Computed properties of Zr3SeS (Cmcm)

This crystal was built from Zr3Se2 (I4/mmm; itself a constructed crystal) by replacing 50% of the Se by S in an ordered pattern.

How was it computed?
Our DFT code relaxed the cell in r2SCAN+D3(BJ), with our DFT code's soft PAW datasets, plane waves to 500 eV, Gaussian smearing of 0.1 eV. A copy was also relaxed with the hybrid HSE06+D3(BJ) (our DFT code).

Computing times, on virtual CPUs of a shared Intel Xeon server
Method | k-points | One run
r2SCAN+D3(BJ) (our DFT code) | 7×7×7 | 2.7 min on 2 CPUs
TASK (VASP) | 7×7×7 | not given
r2SCAN+rVV10 (our DFT code) | 7×7×7 | 2.2 min on 2 CPUs
HSE06+D3(BJ) (our DFT code) | 7×7×7 | 2.7 min on 12 CPUs
One run is the wall time to compute the 10-atom cell from scratch, at fixed geometry with those k-points, plus any analysis of its bands, orbitals and charges, which differs between methods.

The formation energy's elemental references include the S8 molecule. HSE06+D3(BJ) (our DFT code): In tests on layered crystals, this functional made a layer's own lattice about 1% too small, and put the layers about 3% too close.

What does the calculation predict?
Method | Formation energy (eV/atom) | Volume per atom (Å³)
r2SCAN+D3(BJ) | −1.363 | 20.31
HSE06+D3(BJ) | −1.422 | 19.13

It has no band gap in r2SCAN+D3(BJ). It has none in HSE06+D3(BJ) either. The tight-binding model GFN1-xTB has no result, as its cell changes shape by over a third as it relaxes.

What is known of its stability?
At 0 K, r2SCAN+D3(BJ) finds no imaginary vibration at the zone centre. Its r2SCAN+D3(BJ) energy of mixing from Zr3Se2 and Zr3S2 in the I4/mmm structure is +16 meV/atom.

Where are the atoms?
The crystal is orthorhombic (Cmcm). Its primitive cell in JSON:
{"lattice_angstrom": [[3.5804, 3.5804, 0.0], [3.5836, -3.5836, 0.0], [-1.7902, -1.7902, -7.9147]], "species": ["Se", "Se", "S", "S", "Zr", "Zr", "Zr", "Zr", "Zr", "Zr"], "fractional": [[0.82, 0.0, 0.6401], [0.68, 0.5, 0.3599], [0.3316, 0.5, 0.6632], [0.1684, 0.0, 0.3368], [0.9995, 0.0, 0.999], [0.5005, 0.5, 0.001], [0.6201, 0.0, 0.2402], [0.1206, 0.5, 0.2411], [0.8799, 0.5, 0.7598], [0.3794, 0.0, 0.7589]]}